Relaxed structures from a DFT study of MoCl5 adsorbed on a free sheet of graphene

They can include metastable forms and reference structures, such as a clean host or a free molecule. Learned potentials proposed many of the starting structures, and made any amorphous part.

A slab (C50Cl5Mo, net moment 1.4 μB), relaxed in r2SCAN+rVV10 with the first atom held:
56
Lattice="12.2736 0 0 -6.1368 10.6293 0 0 0 21" pbc="T T F"
C 0 0 5.001
C 2.454 0.001 5.014
C 4.91 0 5.041
C 7.365 0 5.04
C 9.819 0.001 5.015
C 0 1.417 4.991
C 2.455 1.418 5.011
C 4.91 1.417 5.038
C 7.365 1.417 5.03
C 9.819 1.417 4.999
C -1.227 2.126 4.99
C 1.228 2.127 5
C 3.682 2.126 5.03
C 6.137 2.126 5.038
C 8.592 2.126 5.01
C -1.226 3.544 4.999
C 1.228 3.543 5.015
C 3.682 3.543 5.04
C 6.137 3.543 5.04
C 8.593 3.543 5.013
C -2.454 4.252 5.01
C 0 4.252 5.015
C 2.454 4.252 5.038
C 4.91 4.252 5.048
C 7.365 4.252 5.033
C -2.454 5.668 5.03
C 0 5.668 5.037
C 7.365 5.669 5.041
C -3.681 6.378 5.038
C -1.227 6.377 5.04
C 6.137 6.378 5.049
C -3.682 7.795 5.039
C -1.227 7.795 5.048
C 6.137 7.796 5.041
C -4.909 8.504 5.031
C -2.454 8.504 5.041
C 4.91 8.504 5.039
C -4.91 9.921 5.012
C -2.455 9.921 5.034
C 0.001 9.921 5.048
C 2.456 9.921 5.038
C 4.91 9.921 5.016
C 2.455 5.669 5.052
C 4.91 5.669 5.053
C 1.227 6.377 5.052
C 3.682 6.378 5.057
C 1.228 7.795 5.056
C 3.683 7.795 5.053
C 0 8.504 5.053
C 2.455 8.504 5.052
Cl 1.227 0.694 8.191
Cl 9.804 2.826 8.189
Cl 0.524 3.745 8.581
Cl 4.369 10.401 8.58
Mo -0.622 1.759 8.995
Cl -0.623 1.759 11.195

A slab (C50Cl5Mo, net moment 1.4 μB), relaxed in r2SCAN+rVV10 with the first atom held:
56
Lattice="12.2736 0 0 -6.1368 10.6293 0 0 0 21" pbc="T T F"
C 0 0 5.001
C 2.454 0 5.029
C 4.909 0 5.04
C 7.365 0 5.028
C 9.819 0 5
C 0.001 1.417 4.989
C 2.454 1.417 5.026
C 4.91 1.417 5.043
C 7.365 1.417 5.025
C 9.819 1.417 4.988
C -1.227 2.125 4.979
C 1.227 2.125 5.004
C 3.682 2.125 5.04
C 6.137 2.125 5.039
C 8.592 2.125 5.003
C -1.227 3.542 4.979
C 1.227 3.542 5.003
C 3.682 3.542 5.039
C 6.137 3.542 5.039
C 8.592 3.542 5.003
C -2.455 4.251 4.987
C 0 4.251 4.987
C 2.454 4.251 5.025
C 4.909 4.251 5.043
C 7.365 4.251 5.025
C -2.455 5.668 4.997
C 0 5.668 4.997
C 2.454 5.668 5.027
C 4.91 5.668 5.04
C 7.365 5.668 5.027
C -3.682 6.376 5.017
C -1.227 6.376 5
C 1.227 6.377 5.016
C 3.682 6.377 5.035
C 6.137 6.377 5.035
C -3.682 7.794 5.025
C -1.227 7.793 5.019
C 1.227 7.794 5.024
C 3.682 7.794 5.028
C 6.137 7.794 5.029
C -4.909 8.503 5.026
C -2.455 8.503 5.027
C 0 8.503 5.027
C 2.455 8.503 5.025
C 4.909 8.504 5.022
C -4.91 9.921 5.019
C -2.455 9.92 5.035
C 0 9.92 5.035
C 2.455 9.921 5.018
C 4.909 9.921 5.004
Cl 11.045 0.744 8.178
Cl -1.222 5.003 8.174
Cl 1.071 2.87 8.586
Cl 8.753 2.878 8.585
Mo -1.225 2.874 8.991
Cl -1.226 2.876 11.191
